Relaxed structures: amorphous Zn52Sn42Mg6 oxide

A learned potential made each cell by melting and quenching, and DFT then relaxed it at 0 K.

A cell of the glass, with its volume free (Mg3O58Sn17Zn21), relaxed in r2SCAN+rVV10:
99
Lattice="10.6832 0 0 0 10.6832 0 0 0 10.6832" pbc="T T T"
O 0.34 7.146 0.005
O 4.986 5.009 0.088
Zn 6.355 8.289 0.13
O 7.978 1.291 0.374
O 0.361 3.794 0.48
Sn 9.608 2.434 0.628
O 5.292 9.828 0.681
O 7.81 6.772 0.927
O 2.563 6.322 1.039
Mg 6.432 0.663 1.262
O 3.161 0.702 1.534
O 3.427 3.55 1.465
Zn 1.589 3.034 1.729
O 0.368 1.41 1.867
Sn 4.178 5.572 1.903
O 5.32 7.332 1.883
Zn 1.241 7.397 1.947
O 10.658 8.989 2.047
Sn 1.415 10.348 2.018
Zn 4.225 2.027 2.434
O 9.045 3.047 2.449
Zn 4.533 9.042 2.405
O 6.125 4.89 2.481
O 2.623 8.829 2.722
O 6.175 1.857 2.767
Sn 7.1 6.762 2.813
Sn 7.331 3.49 3.244
O 7.999 8.457 3.413
O 0.289 6.514 3.503
O 1.306 3.576 3.589
O 3.401 5.626 3.744
Zn 9.88 8.317 3.693
O 8.377 5.294 3.786
Zn 0.319 1.814 3.945
O 5.053 9.978 4.072
O 1.324 0.149 4.153
O 3.703 2.034 4.257
Sn 10.426 4.763 4.447
Zn 3.104 9.863 4.503
Zn 5.613 1.165 4.629
O 6.194 7.019 4.638
Zn 1.784 7.132 4.735
Sn 2.992 3.811 4.797
Mg 6.773 8.961 4.946
O 7.102 2.925 5.114
O 9.927 2.901 5.103
O 4.816 4.396 5.445
Zn 4.528 6.391 5.386
Zn 7.773 6.116 5.515
O 3.17 8.197 5.529
O 0.194 8.443 5.468
O 1.554 5.271 5.556
O 7.191 0.127 5.683
Mg 8.498 1.792 6.042
Zn 0.532 10.291 6.011
O 9.647 5.635 6.15
O 8.245 8.026 6.434
O 5.205 1.679 6.627
O 2.565 3.172 6.746
Sn 6.075 3.678 6.754
O 9.876 0.76 6.97
O 5.757 8.633 7.041
O 6.824 5.555 7.102
Sn 10.098 7.444 7.066
O 1.798 0.476 7.251
O 3.755 6.082 7.293
Zn 3.768 8.204 7.336
Sn 6.025 10.618 7.318
Zn 3.43 1.494 7.414
Sn 1.991 4.984 7.517
O 7.876 2.995 7.631
Sn 0.57 1.849 8.036
Zn 9.091 4.551 7.977
O 1.091 6.763 7.99
Sn 7.163 7.417 8.035
O 0.277 3.833 8.073
O 10.526 9.038 8.372
O 4.339 10.528 8.431
O 7.305 0.53 8.647
O 8.96 6.442 8.61
O 5.461 3.429 8.685
Zn 9.119 10.407 8.875
O 3.319 8.105 9.214
Zn 4.143 6.283 9.292
O 2.677 4.762 9.416
Sn 1.381 8.322 9.447
O 2.796 1.863 9.459
Sn 7.057 2.322 9.485
O 5.991 6.88 9.507
O 7.924 8.769 9.52
O 10.182 1.331 9.639
Sn 3.986 3.349 10.137
Sn 3.722 0.133 10.319
O 8.136 3.846 10.254
Zn 9.166 7.462 10.402
Zn 6.921 5.327 10.604
Zn 1.201 5.369 10.644
O 1.863 9.91 10.607
O 5.287 1.777 10.654

A cell of the glass, with its volume free (Mg2O60Sn18Zn22), relaxed in r2SCAN+rVV10:
102
Lattice="10.8002 0 0 0 10.8002 0 0 0 10.8002" pbc="T T T"
Sn 9.993 8.62 0.079
Zn 2.083 8.75 0.08
Sn 6.685 10.072 0.169
Zn 3.009 3.567 0.392
O 5.883 5.718 0.387
Zn 5.259 7.434 0.423
Zn 0.423 1.105 0.682
O 5.885 0.997 0.887
O 0.711 7.47 0.885
Zn 3.897 0.704 1.027
O 9.751 5.224 1.027
O 3.394 7.626 0.999
O 9.789 2.448 1.095
O 7.119 3.618 1.275
O 2.306 1.823 1.451
O 5.869 8.98 1.683
O 8.237 0.091 1.86
O 1.568 4.671 1.894
O 9.158 8.415 1.881
O 4.259 3.881 2
Sn 7.737 1.986 2.131
Zn 1.953 6.541 2.086
Sn 5.901 4.93 2.234
Sn 10.548 3.897 2.457
Zn 9.314 6.607 2.492
O 0.36 10.78 2.498
Sn 4.045 8.635 2.624
O 3.424 10.524 2.685
O 4.938 6.622 2.976
O 7.472 6.015 3.06
Sn 9.45 9.959 3.238
Sn 1.954 1.032 3.341
Zn 2.876 4.03 3.283
O 8.759 3.183 3.416
O 2.429 7.771 3.502
O 6.459 1.441 3.594
O 0.682 2.625 3.785
O 10.194 5.41 3.855
Zn 6.183 10.413 3.996
O 3.36 2.286 4.264
Sn 6.381 7.355 4.267
O 5.052 8.9 4.336
O 7.722 9.144 4.303
O 10.211 8.451 4.375
O 6.124 4.169 4.588
Mg 8.291 4.823 4.633
Zn 1.249 8.802 4.608
O 2.343 5.058 4.821
Zn 9.779 2.339 4.862
O 9.684 0.43 4.997
Sn 5.32 2.299 5.02
Mg 3.155 6.795 5.062
O 1.717 10.682 5.081
O 5.033 0.411 5.604
Zn 0.451 5.443 5.585
O 7.765 6.644 5.574
O 4.987 6.709 5.658
Zn 2.463 3.389 5.918
Sn 8.898 8.277 5.933
O 9.27 3.754 6.07
O 1.999 7.875 6.179
Zn 3.262 10.25 6.2
O 4.365 3.303 6.531
Sn 5.379 5.01 6.456
Sn 0.185 0.413 6.645
O 7.004 1.684 6.643
O 10.232 6.796 6.742
O 1.382 2.081 6.851
O 7.374 9.044 7.115
O 10.132 9.395 7.095
O 1.477 4.762 7.29
Sn 6.213 10.7 7.268
O 6.94 4.427 7.458
O 4.51 9.691 7.476
Sn 8.322 2.888 7.647
O 1.636 10.167 7.719
Sn 0.846 8.145 7.775
O 9.859 1.582 7.909
Zn 9.295 5.95 8.248
O 4.698 5.753 8.265
Sn 0.747 3.248 8.461
Zn 2.794 5.666 8.61
Zn 7.278 8.02 8.778
O 9.773 4.14 8.88
O 2.384 7.645 9.036
Zn 3.975 8.811 9.013
O 6.472 0.387 9.188
O 7.662 6.224 9.212
Zn 2.013 0.295 9.341
O 10.415 7.357 9.305
Sn 6.135 4.817 9.424
O 7.447 3.105 9.537
O 1.305 1.955 9.829
O 5.729 8.603 9.805
O 4.623 3.455 9.876
O 1.784 4.602 9.909
Zn 5.78 1.996 9.973
O 8.282 9.235 10.101
O 3.378 10.244 10.383
O 0.509 10.063 10.535
Zn 8.837 3.846 10.737
Zn 0.48 5.792 10.659

A cell of the glass, with its volume free (Mg2O57Sn17Zn21), relaxed in r2SCAN+rVV10:
97
Lattice="10.7554 0 0 0 10.7554 0 0 0 10.7554" pbc="T T T"
O 7.1 1.474 0.33
O 2.173 7.518 0.457
O 6.743 9.635 0.467
O 4.503 1.62 0.614
Zn 6.761 4.794 0.56
Zn 5.715 7.935 0.671
Zn 0.129 0.82 0.867
Sn 0.273 7.877 0.915
O 10.298 2.85 0.992
O 0.226 5.738 0.978
O 1.035 9.867 1.234
O 6.747 6.55 1.308
O 9.139 0.203 1.465
Sn 5.755 0.279 1.491
Zn 8.465 2.054 1.513
O 3.415 4.796 1.469
Zn 4.279 3.219 1.997
O 6.281 3.546 1.998
Zn 1.895 5.603 2.16
Zn 2.566 9.667 2.365
O 9.729 7.947 2.476
O 4.477 9.773 2.52
Zn 8.775 9.689 2.772
Mg 10.257 3.77 2.86
O 8.766 5.086 2.879
Sn 7.836 6.873 2.948
O 7.043 8.736 2.97
O 8.685 2.563 3.399
O 6.404 0.569 3.455
O 3.574 2.164 3.475
O 1.476 6.933 3.545
Sn 7.239 3.981 3.702
O 1.192 4.234 3.734
O 6.472 5.798 4.108
O 1.956 9.616 4.221
Mg 10.469 7.498 4.322
Sn 5.687 9.422 4.256
O 0.776 1.662 4.501
O 9.286 10.43 4.465
Zn 8.145 1.2 4.633
Zn 5.029 1.615 4.576
Sn 2.317 2.878 4.848
O 8.559 7.335 4.759
O 4.513 7.87 4.878
O 6.104 3.092 5.067
O 3.458 4.719 5.071
Sn 1.781 5.74 5.136
Sn 0.398 10.636 5.196
Zn 4.973 5.864 5.324
O 4.485 10.689 5.571
O 10.675 6.056 5.805
Sn 2.999 8.811 5.794
O 10.664 8.783 5.892
O 6.838 9.404 5.9
O 8.485 4.337 6.049
Zn 8.677 8.917 5.987
Zn 7.738 6.251 6.123
O 7.765 1.504 6.477
O 1.248 3.877 6.504
O 2.217 7.155 6.536
O 3.294 2.298 6.629
O 1.894 10.403 6.665
Zn 6.843 3.491 6.837
O 6.107 5.451 6.912
Sn 10.176 4.506 7.019
Zn 6.571 0.088 7.066
O 10.273 0.552 7.074
Sn 3.62 0.5 7.443
Zn 0.222 7.459 7.355
O 8.783 7.429 7.467
O 3.837 9.172 7.748
Zn 2.005 2.985 8.125
Sn 8.809 1.451 8.247
O 5.286 0.837 8.48
O 10.053 3.092 8.507
Sn 0.742 10.573 8.465
O 10.427 5.773 8.649
Zn 5.446 5.926 8.617
O 7.292 2.804 8.651
O 7.778 10.422 8.67
O 1.096 8.653 8.838
O 2.257 1.041 8.893
O 3.612 6.285 9.02
Sn 8.544 6.823 9.337
Zn 6.094 9.391 9.269
O 6.601 7.377 9.367
Sn 2.991 8.097 9.43
O 10.125 0.548 9.73
O 1.687 3.925 9.739
Sn 5.764 2.312 9.86
O 5.285 4.258 9.95
Sn 10.532 4.339 10.294
O 8.504 5.049 10.31
Zn 3.239 4.939 10.366
O 9.484 8.238 10.406
O 4.467 8.984 10.379
Zn 8.565 10.072 10.543

A cell of the glass, with its volume free (Mg3O58Sn17Zn21), relaxed in r2SCAN+rVV10:
99
Lattice="10.5344 0 0 0 10.5344 0 0 0 10.5344" pbc="T T T"
Zn 1.033 5.424 0.12
Zn 9.053 7.112 0.27
Sn 4.933 7.477 0.494
O 0.955 10.26 0.546
Mg 6.652 10.158 0.88
O 3.412 1.093 0.958
O 3.162 8.361 0.965
O 9.003 1.858 1.092
Zn 10.298 3.2 1.058
Sn 7.104 2.637 1.158
O 0.336 7.173 1.201
O 8.606 9.744 1.28
Sn 3.127 3.125 1.398
O 2.394 5.052 1.516
O 5.587 8.904 1.956
Zn 3.659 9.941 2.016
O 8.17 7.009 2.059
O 5.121 3.135 2.159
O 5.428 6.269 2.165
O 7.648 4.212 2.324
O 10.505 4.586 2.403
Zn 9.574 8.39 2.506
O 7.012 1.046 2.562
Zn 1.464 6.332 2.739
Sn 9.014 0.602 2.783
O 2.049 2.522 3
Sn 5.903 4.588 3.297
Sn 8.968 5.554 3.281
Sn 6.497 7.727 3.296
O 10.486 9.871 3.431
O 4.015 0.121 3.723
O 9.581 2.216 3.757
O 10.241 7.054 3.905
O 2.311 7.719 3.92
Zn 5.705 1.213 4.009
Sn 0.65 3.507 4.059
O 7.854 9 4.052
O 7.221 5.991 4.3
Zn 2.539 1.188 4.402
O 4.981 7.618 4.638
O 6.636 3.082 4.703
O 4.577 4.77 4.782
O 1.767 5.099 4.822
Sn 0.702 8.618 4.941
O 9.564 4.535 4.971
Sn 3.373 6.396 5.045
Zn 4.608 9.437 5.179
Mg 8.578 2.816 5.436
O 6.121 0.084 5.51
O 1.079 2.378 5.617
O 1.719 10.265 5.647
O 3.904 2.038 5.765
Sn 7.774 9.682 6.036
O 8.806 0.97 6.088
Zn 7.874 6.261 6.12
Sn 5.419 3.436 6.262
O 9.698 9.017 6.282
Zn 0.179 0.732 6.422
Zn 0.471 5.474 6.44
O 1.222 7.414 6.53
Zn 2.508 3.095 6.788
O 6.988 7.838 6.85
Zn 3.222 0.487 6.967
O 3.687 6.419 6.992
O 4.161 9.298 7.059
O 6.653 5.019 7.165
O 9.341 6.077 7.388
O 9.033 3.356 7.55
O 6.333 2.222 7.604
Zn 5.524 6.704 7.627
O 4.17 3.814 7.748
Zn 2.75 8.055 7.672
O 1.401 4.357 7.841
Zn 10.198 7.821 7.767
Zn 8.062 1.438 7.98
O 1.595 1.513 8.009
O 7.402 10.095 8.066
Zn 5.419 10.027 8.391
Sn 0.204 2.955 8.693
Sn 8.151 4.834 8.673
O 4.078 0.957 8.789
Mg 3.209 5.267 8.755
Zn 7.521 8.286 8.8
O 2.175 9.438 8.922
O 9.687 1.251 8.987
Sn 5.21 2.622 9.227
O 4.705 6.435 9.403
O 1.807 6.667 9.377
O 9.895 8.476 9.544
O 7.694 6.539 9.626
Sn 2.264 0.758 9.856
O 6.924 3.748 9.944
O 9.9 4.446 9.971
O 5.969 8.896 9.964
O 3.862 3.708 10.193
Zn 9.659 10.431 10.29
Sn 1.389 8.358 10.428
O 6.223 1.312 10.481
O 1.326 2.619 10.509

A cell of the glass, with its volume free (Mg2O58Sn17Zn22), relaxed in r2SCAN+rVV10:
99
Lattice="10.6829 0 0 0 10.6829 0 0 0 10.6829" pbc="T T T"
O 7.262 0.492 0.035
Sn 0.988 9.785 0.362
O 0.424 2.774 0.512
Sn 6.429 6.939 0.496
Zn 10.488 6.943 0.781
Mg 8.011 9.479 0.802
Zn 4.631 10.073 0.827
O 4.642 1.422 0.927
O 2.862 8.997 0.893
O 4.491 6.445 0.965
O 3.007 3.795 1.059
Zn 8.254 4.163 1.103
O 1.731 6.138 1.198
O 8.723 7.647 1.368
O 6.068 8.777 1.394
Zn 6.499 1.412 1.606
Sn 10.044 1.465 1.644
O 1.399 0.589 1.831
Zn 2.971 1.968 1.755
O 7.05 5.586 1.862
O 8.235 2.387 1.99
O 0.449 8.594 2.072
Sn 3.308 5.395 2.349
O 9.648 5.072 2.353
O 9.107 10.531 2.556
Sn 2.348 8.661 2.912
Sn 8.393 6.576 3.051
O 3.993 9.683 3.241
O 6.338 0.33 3.269
Zn 5.853 8.937 3.301
O 10.628 2.14 3.487
O 1.912 4.461 3.621
Sn 10.672 4.069 3.664
O 4.667 4.647 3.705
O 2.828 6.921 3.665
O 3.214 1.936 3.766
O 7.76 8.414 3.838
Sn 9.874 9.154 3.819
Zn 8.004 0.965 3.948
Mg 1.486 1.058 4.018
Zn 4.605 0.481 4.231
O 1.179 9.741 4.24
O 10.03 7.182 4.371
O 7.831 5.597 4.707
Zn 5.893 5.667 4.949
O 5.352 7.561 4.961
Sn 4.164 3.239 5.066
Zn 1.926 5.668 5.215
O 8.353 2.226 5.3
O 9.259 10.212 5.415
O 10.645 4.705 5.508
O 5.074 1.579 5.677
Zn 7.04 8.572 5.658
O 1.072 1.289 6.017
Sn 9.244 6.052 6.1
Zn 9.814 1.445 6.197
O 5.77 4.095 6.178
Zn 1.404 10.011 6.157
Zn 6.778 2.215 6.302
O 2.847 4.106 6.301
O 3.34 9.759 6.396
O 2.461 6.873 6.592
Sn 4.243 7.892 6.686
O 8.294 7.645 6.873
Zn 1.935 2.594 7.179
O 5.904 8.942 7.215
O 0.412 8.879 7.271
Zn 9.273 9.371 7.279
O 8.249 4.725 7.426
O 5.163 6.281 7.602
O 10.501 6.042 7.721
Zn 3.492 5.048 7.96
O 3.347 1.694 8.129
O 9.784 2.151 8.136
O 8.094 10.595 8.074
Sn 6.286 4.416 8.209
O 6.626 2.356 8.284
Zn 6.953 7.257 8.255
Sn 1.262 7.378 8.255
Sn 3.301 10.416 8.332
Sn 9.767 4.289 8.712
O 3.161 8.359 8.672
O 1.111 3.582 8.766
Zn 6.473 9.875 8.881
O 4.601 3.966 9.154
Sn 8.194 1.496 9.279
O 2.332 5.916 9.282
O 1.672 0.114 9.461
Zn 0.628 1.716 9.46
O 6.953 5.729 9.615
O 4.825 10.543 9.555
Zn 4.627 2.082 9.652
O 7.211 8.329 9.86
O 8.449 3.372 10.031
O 0.52 8.115 10.016
O 10.302 5.31 10.356
Zn 3.13 7.287 10.538
Sn 1.478 4.513 10.625
O 9.948 0.24 10.671

A cell of the glass, with its volume free (Mg3O58Sn17Zn21), relaxed in r2SCAN+rVV10:
99
Lattice="10.5747 0 0 0 10.5747 0 0 0 10.5747" pbc="T T T"
O 1.939 4.768 0.003
O 6.094 1.951 0.244
O 8.775 4.802 0.412
O 3.953 6.975 0.423
Sn 0.217 0.614 0.51
Zn 7.635 0.943 0.842
O 9.226 1.883 0.754
Zn 8.926 6.798 0.84
O 2.021 10.091 0.922
O 3.398 2.621 1.205
O 5.544 4.699 1.2
O 9.909 9.53 1.191
O 0.338 6.891 1.355
Mg 1.548 3.377 1.655
Sn 5.359 2.761 1.915
Zn 1.157 8.64 1.931
Zn 5.542 9.617 1.879
Zn 2.821 0.907 2.118
Zn 8.749 3.844 2.136
Sn 4.398 6.175 2.171
O 0.885 1.42 2.342
O 7.276 10.341 2.269
O 8.239 7.588 2.481
O 4.658 0.65 2.668
O 0.115 4.184 2.658
O 7.244 2.695 2.757
O 2.839 4.827 2.792
O 2.545 7.414 2.836
Sn 1.104 5.926 2.91
O 5.288 7.995 2.901
Sn 8.896 9.442 2.905
O 8.242 5.158 3.584
O 5.556 5.696 3.813
O 0.146 8.903 3.761
O 4.906 2.97 3.995
Sn 7.124 6.963 4.013
O 9.386 0.572 4.134
O 2.601 1.879 4.111
Zn 3.68 8.224 4.154
Sn 0.632 1.513 4.331
Zn 7.759 1.638 4.366
Zn 3.111 3.806 4.435
Zn 6.445 4.091 4.559
Sn 4.489 0.997 4.693
O 0.417 6.02 4.766
O 8.139 8.731 4.799
O 6.403 0.494 5.167
Sn 9.379 4.715 5.184
O 3.749 9.787 5.248
O 0.119 3.13 5.337
O 7.951 3.271 5.606
Sn 10.155 9.416 5.634
O 2.888 7.41 5.846
O 5.728 7.877 5.812
O 7.954 6.191 5.866
O 0.933 0.313 5.956
O 2.76 4.585 6.161
O 3.849 1.682 6.443
O 5.579 4.685 6.38
Sn 6.993 9.513 6.366
Sn 1.477 6.194 6.554
O 0.038 7.903 6.832
O 8.776 10.359 6.792
Sn 3.976 8.641 6.989
O 10.298 5.137 7.088
Sn 4.249 3.454 7.199
Sn 6.31 6.377 7.203
Zn 0.29 3.195 7.326
Zn 2.297 0.795 7.405
Zn 7.545 3.39 7.578
Mg 9.101 6.664 7.721
O 7.557 8.017 7.733
O 5.448 9.942 7.655
O 5.973 2.349 7.945
O 1.988 2.693 7.953
O 2.565 9.48 8.164
O 9.261 2.66 8.311
O 4.709 7.137 8.284
Zn 9.15 0.727 8.434
O 7.433 5.227 8.439
O 1.788 6.687 8.502
Zn 0.686 8.608 8.631
O 4.114 4.238 9.006
Sn 5.674 0.79 9.189
O 0.165 10.449 9.186
O 3.659 1.198 9.298
O 7.608 0.002 9.506
Mg 3.335 5.969 9.479
O 9.785 7.395 9.478
Zn 8.092 8.656 9.556
Sn 2.752 2.972 9.819
Zn 3.159 9.951 9.985
Zn 9.646 3.331 10.083
Zn 0.625 6.097 10.083
Zn 5.397 7.893 10.09
Zn 6.896 5.209 10.368
O 0.954 2.409 10.5
O 7.114 7.232 10.531
O 5.054 9.759 10.502
